Relaxed structures from a DFT study of an O vacancy in amorphous In-Ga oxide (In:Ga = 3:1)

They can include metastable forms and reference structures, such as a clean host or a free molecule. Learned potentials proposed many of the starting structures, and made any amorphous part.

A periodic cell (Ga18In54O107, charge +2), relaxed in HSE06:
179
Lattice="13.3577 0 0 0 13.3577 0 0 0 13.3577" pbc="T T T"
O 2.093 13.345 0.061
In 13.237 4.643 0.232
In 0.994 8.732 0.225
Ga 11.71 10.335 0.175
O 11.742 8.515 0.5
O 8.338 8.831 0.481
O 0.131 10.562 0.514
O 11.608 5.917 0.554
O 6.457 6.279 0.608
O 2.749 10.089 0.698
O 11.66 3.073 0.822
Ga 11.396 13.209 0.784
O 3.545 2.464 1.029
O 10.622 11.523 1.009
In 10.075 4.493 1.073
O 13.108 0.09 1.338
Ga 4.323 9.26 1.268
In 1.261 1.662 1.38
O 6.575 3.05 1.502
In 1.321 11.936 1.493
In 6.499 11.921 1.613
O 1.295 4.493 1.697
O 4.82 13.092 1.703
In 2.626 6.105 1.9
O 9.378 6.33 1.937
O 1.142 7.649 1.903
In 8.248 1.868 1.989
O 4.115 7.633 2.08
O 10.353 0.576 2.175
Ga 4.889 3.08 2.212
Ga 8.424 9.023 2.248
O 5.514 10.214 2.231
In 11.452 7.2 2.264
O 7.728 13.348 2.546
O 4.451 4.84 2.696
In 5.798 6.547 2.696
O 9.502 3.343 2.756
O 8.041 10.734 2.795
O 2.175 0.309 2.865
In 11.403 2.253 2.853
In 9.68 12.061 2.976
O 0.097 2.332 3.14
O 7.185 8.04 3.346
O 9.902 8.516 3.265
O 0.905 10.838 3.305
O 12.08 5.435 3.425
In 4.173 0.245 3.612
In 1.077 8.761 3.577
In 0.552 4.341 3.68
O 4.928 2.17 3.851
O 11.159 10.992 3.92
O 1.982 5.9 3.977
O 12.495 8.101 4.021
In 8.853 6.827 4.116
In 6.385 10.181 4.168
Ga 7.297 0.107 4.391
O 7.681 5.201 4.402
Ga 12.885 11.426 4.379
O 5.786 12.411 4.429
In 1.247 1.046 4.611
O 7.55 1.932 4.571
O 12.868 13.211 4.562
In 3.537 4.775 4.686
O 2.092 3.131 4.773
O 10.738 2.281 4.86
O 4.951 6.561 4.854
O 4.487 9.914 4.922
O 8.758 12.532 4.914
In 8.996 3.53 5.019
In 10.954 9.246 5.075
In 12.285 6.344 5.327
O 2.05 8.616 5.292
O 3.123 13.309 5.546
Ga 6.097 2.599 5.585
O 10.402 7.215 5.629
In 11.662 0.837 5.94
In 3.979 8.101 5.857
O 7.626 10.108 5.857
O 12.839 10.35 5.938
O 4.917 3.991 5.979
O 13.072 4.53 5.988
In 6.391 5.638 6.191
In 3.975 11.405 6.152
O 10.151 4.648 6.441
Ga 8.972 11.457 6.389
O 0.334 1.54 6.466
O 7.408 3.738 6.63
O 7.818 7.134 6.56
O 5.734 1.196 6.726
In 1.379 3.362 6.762
O 10.196 10.138 6.825
O 10.531 12.73 6.857
O 2.481 5.155 7.039
In 1.025 9.31 6.956
O 13.348 7.313 7.05
Ga 7.22 8.81 7.11
O 5.395 8.813 7.299
In 3.766 0.792 7.431
O 2.368 10.842 7.38
In 11.695 3.838 7.516
In 9.476 6.286 7.535
Ga 1.597 6.556 7.724
O 2.767 7.956 7.731
O 5.08 12.283 7.671
In 11.799 11.2 7.777
O 11.293 1.789 7.917
O 2.996 2.591 7.87
Ga 6.687 0.21 8.028
O 5.2 6.112 7.96
O 8.053 12.101 8.024
O 0.081 12.559 7.965
In 4.202 4.308 8.052
O 8.124 1.424 8.212
O 0.175 3.236 8.533
In 9.802 0.397 8.606
In 13.203 1.128 8.671
O 10.36 7.726 8.695
Ga 1.562 11.799 8.715
In 7.653 3.39 8.777
O 7.878 9.113 8.781
O 13.092 9.699 8.768
In 12.364 7.481 9.039
In 4.531 7.973 9.007
O 5.604 3.264 9.085
O 11.748 5.284 9.118
O 2.813 13.141 9.114
O 8.886 4.998 9.179
Ga 7.996 10.815 9.396
O 0.931 6.508 9.468
O 11.112 12.433 9.459
In 4.638 11.804 9.675
O 5.899 0.292 9.751
O 4.045 9.834 9.915
In 0.269 4.532 10.093
In 9.303 8.343 10.337
O 6.565 11.075 10.53
O 1.206 11.4 10.502
O 0.265 1.129 10.68
Ga 13.31 9.985 10.725
O 9.321 10.506 10.671
In 5.343 2.179 10.772
O 10.513 2.621 10.84
In 10.281 4.781 10.776
O 4.104 6.988 10.795
O 7.629 2.669 10.896
O 2.131 4.593 10.943
O 12.342 8.349 10.95
O 8.948 13.318 10.92
In 1.995 0.063 11.245
Ga 10.545 12.059 11.154
In 2.09 6.696 11.353
O 7.601 7.874 11.466
O 3.42 1.735 11.563
Ga 9.141 1.711 11.61
O 10.234 6.818 11.634
O 1.631 8.909 11.604
In 6.979 12.899 11.553
O 12.317 4.289 11.665
O 11.857 10.855 11.745
O 3.857 12.177 11.657
In 3.362 10.116 11.87
In 12.285 2.099 12.047
O 5.218 4.068 12.12
In 6.957 9.649 12.344
O 11.131 0.29 12.38
Ga 11.903 7.232 12.447
O 5.997 1.08 12.506
In 5.061 6.223 12.46
In 2.952 3.592 12.578
O 0.392 6.654 12.646
O 8.816 4.802 12.741
In 7.107 3.48 12.872
O 4.996 9.084 12.87
O 0.864 2.753 13.009
O 7.181 11.562 13.111
O 3.145 5.787 13.203
In 8.414 6.838 13.216
In 4.134 0.556 13.318
O 8.718 2.093 13.349

A periodic cell (Ga18In54O107, charge +2), relaxed in r2SCAN:
179
Lattice="13.3577 0 0 0 13.3577 0 0 0 13.3577" pbc="T T T"
O 2.077 0.028 0.053
O 8.746 2.1 0.064
In 0.946 8.744 0.215
Ga 11.705 10.414 0.196
In 13.237 4.706 0.264
O 8.373 8.835 0.429
O 0.148 10.639 0.423
O 11.573 5.976 0.536
O 11.774 8.578 0.503
O 6.461 6.258 0.649
O 2.747 10.035 0.682
Ga 11.359 13.346 0.82
O 11.704 3.17 0.925
O 3.536 2.473 1.021
O 10.613 11.627 0.994
In 10.065 4.497 1.095
O 13.094 0.168 1.326
Ga 4.318 9.199 1.261
In 1.278 1.745 1.382
O 6.564 3.061 1.502
In 1.292 11.997 1.493
In 6.503 11.925 1.569
O 1.324 4.467 1.714
O 4.805 13.075 1.694
In 2.657 6.097 1.895
O 9.338 6.333 1.94
O 1.112 7.607 1.872
In 8.229 1.895 2.073
O 4.138 7.611 2.145
Ga 4.881 3.074 2.211
Ga 8.423 9.03 2.207
O 5.531 10.194 2.153
O 10.331 0.644 2.261
In 11.44 7.224 2.262
O 7.7 13.34 2.552
O 4.423 4.819 2.707
In 5.848 6.469 2.736
O 2.166 0.311 2.845
O 9.488 3.394 2.827
O 8.04 10.739 2.76
In 11.417 2.324 2.919
In 9.66 12.092 2.977
O 0.122 2.337 3.182
O 9.893 8.525 3.242
O 7.175 8.076 3.331
O 0.878 10.829 3.265
O 12.059 5.424 3.407
In 1.078 8.74 3.539
In 4.16 0.23 3.603
In 0.558 4.355 3.703
O 4.928 2.162 3.856
O 11.146 11.002 3.9
O 1.971 5.936 3.994
O 12.485 8.107 4.007
In 8.81 6.846 4.137
In 6.366 10.137 4.11
O 7.554 5.229 4.317
Ga 7.254 0.089 4.401
Ga 12.877 11.419 4.363
O 5.749 12.378 4.448
O 7.545 1.925 4.525
In 1.26 1.04 4.62
O 12.873 13.204 4.56
In 3.529 4.783 4.709
O 2.121 3.13 4.787
O 4.437 9.901 4.828
O 10.764 2.316 4.929
O 4.934 6.543 4.859
O 8.73 12.539 4.923
In 8.981 3.536 5.013
In 10.932 9.251 5.053
In 12.276 6.342 5.318
O 2.014 8.634 5.277
O 3.105 13.312 5.538
Ga 6.088 2.595 5.56
O 10.386 7.218 5.618
In 3.935 8.095 5.805
O 7.605 10.103 5.819
O 12.817 10.341 5.925
In 11.658 0.804 5.954
O 4.907 3.968 6.015
O 13.079 4.519 5.969
In 4.002 11.386 6.118
In 6.371 5.612 6.194
O 10.153 4.663 6.411
Ga 8.952 11.45 6.386
O 0.351 1.538 6.484
O 7.813 7.129 6.468
O 7.435 3.724 6.607
O 5.75 1.17 6.684
In 1.393 3.374 6.772
O 10.146 10.1 6.816
O 10.499 12.709 6.858
O 2.494 5.173 7.042
O 13.316 7.307 7.036
Ga 7.168 8.784 7.028
In 1.018 9.312 6.96
O 5.341 8.855 7.228
In 3.768 0.801 7.415
O 2.367 10.859 7.358
In 11.684 3.819 7.499
In 9.467 6.286 7.51
Ga 1.57 6.56 7.722
O 2.74 7.965 7.714
In 11.776 11.158 7.743
O 5.076 12.277 7.659
O 11.309 1.757 7.933
O 2.991 2.594 7.92
Ga 6.685 0.176 8.002
O 5.214 6.133 7.963
O 8.011 12.033 8.026
O 0.041 12.55 7.962
In 4.196 4.327 8.108
O 8.138 1.374 8.166
O 0.168 3.271 8.533
In 13.264 1.149 8.649
In 9.825 0.383 8.654
O 10.304 7.762 8.665
Ga 1.541 11.8 8.697
In 7.705 3.335 8.805
O 7.714 8.989 8.762
O 13.087 9.68 8.764
In 12.315 7.498 9.034
In 4.53 7.995 8.973
O 5.64 3.241 9.05
O 11.704 5.298 9.103
O 2.791 13.148 9.104
O 8.836 5.042 9.187
Ga 7.854 10.707 9.336
O 11.01 12.248 9.426
O 0.899 6.546 9.465
O 5.9 0.282 9.735
In 4.593 11.811 9.666
O 3.992 9.836 9.896
In 0.239 4.579 10.097
In 9.119 8.152 10.293
O 6.495 11.052 10.521
O 1.179 11.411 10.492
O 0.279 1.128 10.665
O 4.1 6.986 10.744
Ga 13.311 9.979 10.724
O 9.128 10.307 10.672
In 5.366 2.18 10.76
O 10.52 2.605 10.753
In 10.235 4.745 10.797
O 7.704 2.54 10.904
O 2.15 4.609 10.878
O 12.301 8.374 10.951
Ga 10.329 11.735 11.023
O 9.01 13.195 10.977
In 1.994 0.062 11.244
In 2.097 6.714 11.34
O 3.432 1.744 11.543
O 7.433 7.738 11.49
In 6.981 12.911 11.522
O 10.182 6.823 11.636
O 1.588 8.924 11.575
O 12.286 4.333 11.685
O 11.776 10.875 11.746
O 3.85 12.173 11.67
Ga 9.37 1.579 11.767
In 3.346 10.099 11.875
In 12.364 2.172 12.022
O 5.245 4.088 12.085
In 6.94 9.621 12.324
In 5.123 6.316 12.427
Ga 11.864 7.271 12.439
O 11.039 0.632 12.504
O 6.01 1.082 12.524
In 2.997 3.635 12.537
O 0.373 6.665 12.623
O 8.832 4.77 12.718
In 7.129 3.404 12.84
O 4.979 8.969 12.847
O 0.887 2.823 12.98
O 7.2 11.547 13.069
O 3.174 5.823 13.175
In 8.401 6.8 13.249
In 4.129 0.566 13.311

A periodic cell (Ga18In54O107, charge +2), relaxed in HSE06:
179
Lattice="13.3577 0 0 0 13.3577 0 0 0 13.3577" pbc="T T T"
O 2.099 0.007 0.041
O 8.757 2.113 0.071
In 0.984 8.744 0.173
Ga 11.687 10.399 0.191
In 13.204 4.688 0.264
O 0.14 10.61 0.288
O 11.728 8.575 0.511
O 8.357 8.829 0.467
O 11.561 5.978 0.552
O 6.432 6.302 0.633
O 2.728 10.16 0.749
Ga 11.385 13.335 0.828
O 3.549 2.474 1.025
O 11.692 3.202 0.972
O 10.626 11.627 0.997
In 10.057 4.506 1.112
O 13.128 0.065 1.323
Ga 4.294 9.304 1.283
In 1.238 1.648 1.382
In 1.342 11.898 1.417
O 6.576 3.057 1.486
In 6.52 11.936 1.569
O 1.306 4.513 1.686
O 4.831 13.087 1.686
O 1.114 7.644 1.848
In 2.631 6.121 1.871
O 9.338 6.33 1.953
In 8.237 1.913 2.067
O 4.075 7.678 2.104
Ga 4.898 3.093 2.201
Ga 8.4 9.034 2.242
O 5.527 10.237 2.211
O 10.378 0.635 2.274
In 11.433 7.218 2.264
O 7.73 0.001 2.534
O 4.447 4.85 2.68
In 5.764 6.577 2.682
O 9.482 3.387 2.833
O 8.038 10.75 2.772
O 2.184 0.308 2.85
In 11.405 2.345 2.928
In 9.667 12.096 2.967
O 0.119 2.33 3.166
O 0.837 10.808 3.207
O 7.166 8.048 3.335
O 9.878 8.513 3.255
O 12.091 5.432 3.423
In 1.064 8.744 3.526
In 4.172 0.248 3.588
In 0.576 4.355 3.665
O 4.934 2.171 3.838
O 11.141 10.999 3.879
O 1.998 5.922 3.966
O 12.482 8.1 4.001
In 8.814 6.83 4.126
In 6.344 10.222 4.147
Ga 12.868 11.425 4.322
Ga 7.274 0.108 4.377
O 7.675 5.181 4.426
O 5.767 12.418 4.415
In 1.271 1.049 4.603
O 7.551 1.929 4.556
O 12.903 13.197 4.596
In 3.555 4.776 4.664
O 2.112 3.153 4.771
O 4.948 6.553 4.839
O 10.77 2.319 4.932
O 4.433 9.928 4.88
O 8.72 12.523 4.904
In 10.929 9.247 5.03
In 8.996 3.532 5.059
In 12.281 6.342 5.321
O 2.014 8.644 5.254
O 3.105 13.31 5.532
Ga 6.11 2.59 5.595
O 10.398 7.207 5.613
In 3.933 8.093 5.799
O 7.577 10.096 5.825
O 12.808 10.346 5.89
In 11.692 0.831 5.95
O 4.921 3.976 5.977
O 13.083 4.543 5.999
In 3.896 11.383 6.139
In 6.391 5.608 6.186
Ga 8.912 11.451 6.372
O 0.385 1.549 6.476
O 10.162 4.64 6.475
O 7.825 7.116 6.497
O 5.748 1.171 6.716
O 7.422 3.703 6.66
In 1.405 3.393 6.754
O 10.134 10.127 6.76
O 10.49 12.753 6.825
In 0.975 9.29 6.924
Ga 7.158 8.763 7.023
O 2.498 5.167 7.07
O 13.326 7.318 7.06
O 5.342 8.796 7.228
In 3.762 0.78 7.415
O 2.283 10.839 7.367
In 11.719 3.842 7.532
In 9.478 6.285 7.516
O 5.004 12.279 7.646
Ga 1.581 6.559 7.739
O 2.746 7.959 7.693
In 11.738 11.189 7.675
O 11.36 1.771 7.933
O 3.01 2.582 7.872
O 5.225 6.1 7.939
Ga 6.691 0.194 8.022
O 7.966 12.026 8.003
O 13.35 12.562 8.001
In 4.224 4.301 8.064
O 8.149 1.377 8.223
O 0.205 3.286 8.543
In 9.863 0.419 8.609
In 13.324 1.175 8.628
O 10.329 7.739 8.688
O 7.73 8.989 8.744
O 12.968 9.719 8.726
Ga 1.482 11.778 8.715
In 7.699 3.347 8.838
In 4.525 7.953 8.968
O 5.638 3.259 9.089
O 11.738 5.306 9.134
In 12.34 7.51 9.073
O 2.731 13.126 9.099
O 8.854 5.039 9.204
Ga 7.815 10.701 9.32
O 10.903 12.201 9.391
O 0.919 6.543 9.479
In 4.582 11.796 9.642
O 5.876 0.28 9.727
O 4.039 9.811 9.867
In 0.252 4.596 10.11
In 9.117 8.144 10.282
O 6.481 11.073 10.514
O 1.116 11.337 10.499
O 0.297 1.093 10.647
Ga 13.058 10.144 10.643
O 4.178 6.902 10.73
O 9.064 10.293 10.679
In 5.36 2.177 10.773
O 10.514 2.611 10.751
In 10.261 4.752 10.795
O 7.702 2.542 10.921
O 2.13 4.58 10.933
O 12.408 8.43 10.985
Ga 10.212 11.749 11.003
O 8.983 13.211 11.034
In 2.017 0.055 11.239
In 2.155 6.663 11.375
O 7.484 7.763 11.51
In 6.958 12.906 11.519
O 3.429 1.741 11.554
O 10.247 6.826 11.597
O 3.813 12.157 11.616
O 12.302 4.283 11.682
O 1.887 8.726 11.708
O 11.653 10.915 11.739
Ga 9.382 1.588 11.781
In 3.416 10.085 11.855
In 12.387 2.15 11.977
O 5.271 4.036 12.104
In 6.976 9.634 12.34
In 5.132 6.18 12.402
O 11.061 0.674 12.536
O 5.991 1.061 12.509
Ga 11.886 7.275 12.455
In 2.95 3.593 12.581
O 0.347 6.622 12.602
O 8.828 4.802 12.743
In 7.158 3.396 12.836
O 5.011 9.129 12.901
O 0.863 2.772 13.022
O 7.209 11.559 13.073
O 3.201 5.757 13.189
In 4.129 0.588 13.331
In 8.388 6.813 13.272

A periodic cell (Ga18In54O107, charge +2), relaxed in r2SCAN:
179
Lattice="13.3577 0 0 0 13.3577 0 0 0 13.3577" pbc="T T T"
O 2.056 13.29 0.027
O 8.669 2.22 0.065
In 13.284 4.732 0.227
In 1.067 8.682 0.181
Ga 11.791 10.347 0.224
O 11.595 5.939 0.542
O 11.649 8.528 0.457
O 8.351 8.752 0.46
O 6.531 5.942 0.596
O 2.87 9.899 0.55
O 11.699 3.066 0.9
O 0.154 10.388 0.917
Ga 11.368 13.209 0.874
O 3.496 2.437 1.003
O 10.662 11.511 1.04
In 10.116 4.438 1.151
Ga 4.433 9.107 1.201
In 1.272 1.724 1.329
O 13.085 0.13 1.39
In 6.489 11.925 1.541
O 6.5 3.032 1.557
O 1.394 4.445 1.625
In 1.263 12.009 1.589
O 4.787 13.081 1.668
In 2.723 6.104 1.878
O 1.208 7.618 1.89
In 8.185 1.877 2.047
O 9.375 6.271 1.995
O 4.3 7.521 2.081
O 5.492 10.217 2.137
O 10.294 0.58 2.214
Ga 4.811 3.022 2.238
Ga 8.394 9.033 2.227
In 11.412 7.222 2.253
O 7.675 13.327 2.566
O 4.376 4.765 2.707
In 5.936 6.31 2.737
O 8.007 10.742 2.75
O 2.142 0.326 2.824
O 9.518 3.307 2.883
In 11.418 2.176 2.976
In 9.627 12.055 3.014
O 0.113 2.325 3.132
O 7.14 8.081 3.31
O 9.859 8.52 3.26
O 12.1 5.405 3.383
In 1.003 8.863 3.465
O 0.969 10.959 3.478
In 4.131 0.195 3.583
In 0.577 4.332 3.611
O 4.894 2.115 3.874
O 11.125 11.002 3.945
O 1.946 5.901 3.956
O 12.455 8.12 3.966
In 8.77 6.831 4.133
In 6.295 10.115 4.091
O 7.366 5.3 4.158
Ga 7.223 0.057 4.417
O 5.711 12.354 4.441
O 7.523 1.899 4.516
Ga 12.838 11.44 4.463
In 1.221 1.042 4.615
O 12.797 13.235 4.601
In 3.493 4.772 4.709
O 2.079 3.124 4.761
O 4.84 6.527 4.846
O 4.325 9.922 4.754
O 10.778 2.149 4.993
O 8.718 12.544 4.961
In 9.033 3.36 5.076
In 10.89 9.233 5.078
O 1.887 8.56 5.229
In 12.35 6.338 5.278
Ga 6.061 2.57 5.537
O 3.057 13.352 5.502
O 10.412 7.141 5.577
In 3.832 8.101 5.709
O 7.554 10.123 5.788
O 4.892 3.947 5.989
O 13.038 4.504 6.032
O 12.709 10.306 5.971
In 3.879 11.4 6.045
In 11.66 0.691 6.15
In 6.328 5.628 6.109
O 7.824 7.113 6.356
O 0.363 1.544 6.499
O 7.423 3.755 6.53
O 10.12 4.54 6.458
Ga 8.882 11.473 6.455
O 5.792 1.117 6.67
In 1.374 3.397 6.755
O 10.056 10.074 6.849
Ga 7.132 8.761 6.941
In 0.946 9.282 6.928
O 2.49 5.193 7.023
O 13.277 7.278 7.04
O 5.299 8.794 7.09
O 10.372 12.683 7.06
O 2.257 10.87 7.279
In 3.747 0.832 7.407
In 9.482 6.261 7.419
In 11.695 3.735 7.541
Ga 1.55 6.563 7.72
O 2.711 7.971 7.673
O 4.782 12.317 7.66
O 2.999 2.639 7.853
In 11.645 11.088 7.88
O 13.21 12.522 7.864
O 5.296 6.088 7.959
Ga 6.767 0.309 8.071
O 11.376 1.696 8.08
In 4.202 4.335 8.075
O 7.92 12.003 8.098
O 8.209 1.488 8.196
O 0.232 3.213 8.61
O 10.251 7.717 8.636
Ga 1.426 11.848 8.557
In 0.123 1.11 8.658
O 7.581 8.91 8.699
In 7.641 3.464 8.75
O 13.058 9.618 8.752
In 9.824 0.389 8.902
In 4.552 7.953 8.869
O 2.254 0.141 8.956
O 5.601 3.162 8.983
In 12.258 7.469 9.036
O 11.692 5.247 9.108
O 8.792 5.16 9.187
Ga 7.901 10.593 9.394
O 0.887 6.534 9.462
In 4.689 11.733 9.623
O 5.843 0.307 9.696
O 11.032 12.208 9.66
O 4.058 9.774 9.83
In 0.223 4.59 10.11
In 8.901 7.878 10.202
O 1.196 11.396 10.337
O 6.495 11.067 10.494
O 4.099 6.977 10.647
Ga 0.105 9.854 10.676
O 8.813 0.248 10.836
O 13.269 0.664 10.78
In 5.377 2.228 10.799
In 10.225 4.784 10.8
O 8.839 9.884 10.839
O 10.451 2.656 10.895
O 7.544 2.932 10.94
O 2.112 4.589 10.928
O 12.332 8.337 10.944
Ga 11.955 12.606 11.164
In 1.992 13.35 11.204
In 2.139 6.687 11.316
O 3.377 1.712 11.529
O 1.644 8.921 11.52
O 3.806 12.124 11.524
In 7.012 12.873 11.505
Ga 8.954 1.889 11.645
O 10.173 6.802 11.607
O 7.279 7.449 11.558
O 12.277 4.368 11.697
In 3.484 10.006 11.815
O 12.347 10.944 11.87
O 5.147 4.076 12.068
In 12.191 2.242 12.184
In 7.157 9.592 12.234
In 5.233 6.526 12.352
Ga 11.851 7.262 12.419
O 11.233 0.373 12.479
O 5.987 1.026 12.48
In 3.037 3.666 12.551
O 0.401 6.692 12.625
O 8.926 4.77 12.769
O 5.141 8.865 12.793
O 0.825 2.762 12.921
In 7.023 3.744 13.006
O 3.246 5.937 13.135
O 7.183 11.519 13.059
In 4.109 0.549 13.272
In 8.456 6.752 13.289

A periodic cell (Ga18In54O107, charge +2), relaxed in HSE06:
179
Lattice="13.3577 0 0 0 13.3577 0 0 0 13.3577" pbc="T T T"
O 2.068 13.272 0.027
O 8.619 2.208 0.051
In 13.29 4.738 0.207
In 1.102 8.696 0.178
Ga 11.798 10.339 0.198
O 11.646 8.529 0.466
O 8.349 8.744 0.476
O 2.907 9.888 0.512
O 11.611 5.941 0.564
O 6.525 5.964 0.576
O 0.179 10.411 0.828
O 11.66 3.072 0.914
Ga 11.379 13.194 0.869
O 3.486 2.443 1.009
O 10.683 11.499 1.034
In 10.118 4.462 1.181
Ga 4.46 9.125 1.196
In 1.26 1.682 1.319
O 13.093 0.106 1.392
In 6.492 11.941 1.539
O 6.49 3.048 1.551
O 1.401 4.492 1.592
In 1.254 11.998 1.585
O 4.797 13.099 1.657
In 2.736 6.126 1.873
O 1.264 7.665 1.891
In 8.172 1.901 2.03
O 9.388 6.28 2.015
O 4.324 7.531 2.061
O 10.323 0.562 2.215
Ga 4.806 3.038 2.243
Ga 8.392 9.047 2.238
O 5.482 10.249 2.155
In 11.402 7.222 2.261
O 7.694 13.35 2.537
O 4.372 4.779 2.714
In 5.928 6.334 2.74
O 8.014 10.762 2.737
O 2.143 0.317 2.826
O 9.505 3.297 2.9
In 11.409 2.176 2.965
In 9.646 12.05 3.005
O 0.108 2.329 3.108
O 7.136 8.113 3.315
O 9.854 8.522 3.272
O 12.119 5.395 3.397
O 0.938 10.916 3.436
In 1 8.825 3.502
In 4.139 0.197 3.57
In 0.592 4.338 3.555
O 4.898 2.108 3.862
O 1.94 5.904 3.935
O 11.129 10.994 3.943
O 12.451 8.091 3.972
O 7.313 5.372 4.134
In 8.752 6.849 4.136
In 6.297 10.154 4.101
Ga 7.247 0.053 4.381
O 5.732 12.375 4.397
O 7.523 1.886 4.538
Ga 12.841 11.425 4.453
In 1.22 1.058 4.601
O 12.833 13.213 4.627
O 2.05 3.15 4.75
In 3.477 4.792 4.707
O 4.355 9.939 4.816
O 4.803 6.538 4.868
O 8.723 12.528 4.939
O 10.789 2.109 4.98
In 9.057 3.291 5.122
In 10.897 9.226 5.074
In 12.322 6.306 5.289
O 1.91 8.597 5.251
Ga 6.056 2.558 5.539
O 3.058 13.353 5.485
O 10.399 7.128 5.572
In 3.844 8.118 5.743
O 7.547 10.122 5.795
O 4.892 3.948 5.953
O 12.711 10.29 5.958
O 13.016 4.518 6.097
In 6.314 5.634 6.091
In 3.792 11.404 6.052
In 11.691 0.685 6.156
O 7.821 7.097 6.375
Ga 8.881 11.475 6.445
O 0.372 1.546 6.492
O 7.416 3.758 6.509
O 10.118 4.515 6.476
O 5.781 1.12 6.697
In 1.358 3.399 6.747
O 10.072 10.09 6.828
In 0.92 9.263 6.938
O 2.484 5.178 7.025
O 13.282 7.268 7.047
Ga 7.144 8.757 6.952
O 10.374 12.698 7.048
O 5.322 8.74 7.127
O 2.203 10.86 7.287
In 3.735 0.818 7.405
In 9.464 6.237 7.421
In 11.694 3.74 7.579
Ga 1.552 6.548 7.722
O 2.712 7.955 7.682
O 4.695 12.301 7.663
O 3.004 2.63 7.804
In 11.64 11.098 7.869
O 13.188 12.534 7.857
In 4.217 4.3 8.026
O 5.291 6.05 7.956
Ga 6.787 0.345 8.083
O 11.386 1.701 8.078
O 7.924 12.023 8.087
O 8.225 1.514 8.204
O 0.246 3.203 8.624
O 10.262 7.661 8.648
Ga 1.395 11.858 8.56
In 0.128 1.113 8.662
O 7.655 8.939 8.684
O 13.031 9.611 8.746
In 7.622 3.471 8.758
O 2.213 0.154 8.949
In 9.832 0.395 8.885
In 4.539 7.913 8.879
O 5.595 3.158 8.996
In 12.268 7.446 9.038
O 11.706 5.231 9.136
O 8.816 5.113 9.177
Ga 7.916 10.614 9.389
O 0.898 6.501 9.465
In 4.708 11.711 9.613
O 11.027 12.223 9.644
O 5.844 0.298 9.681
O 4.107 9.747 9.835
In 0.226 4.571 10.12
In 8.95 7.926 10.218
O 1.165 11.393 10.327
O 6.514 11.082 10.485
O 4.096 6.968 10.666
Ga 0.095 9.843 10.669
O 8.802 0.272 10.817
O 13.275 0.653 10.772
In 5.368 2.221 10.807
In 10.232 4.793 10.806
O 8.853 9.917 10.841
O 10.443 2.681 10.937
O 7.525 2.947 10.944
O 12.342 8.311 10.937
O 2.061 4.589 11.025
Ga 11.964 12.606 11.146
In 1.992 13.34 11.198
In 2.135 6.68 11.335
O 3.365 1.707 11.54
O 1.65 8.917 11.511
O 3.776 12.1 11.474
In 7.022 12.872 11.499
Ga 8.931 1.907 11.635
O 10.184 6.795 11.618
O 7.323 7.486 11.551
O 12.285 4.366 11.705
In 3.493 9.993 11.794
O 12.305 10.924 11.831
O 5.138 4.033 12.085
In 12.165 2.249 12.215
In 7.19 9.604 12.241
In 5.224 6.587 12.38
Ga 11.862 7.264 12.435
O 11.258 0.364 12.479
O 5.96 0.99 12.452
In 3.058 3.665 12.576
O 0.408 6.714 12.646
O 8.921 4.778 12.811
O 5.175 8.873 12.792
O 0.778 2.736 12.957
In 7.015 3.763 13.005
O 3.268 5.964 13.142
O 7.165 11.523 13.056
In 4.099 0.562 13.277
In 8.45 6.758 13.285
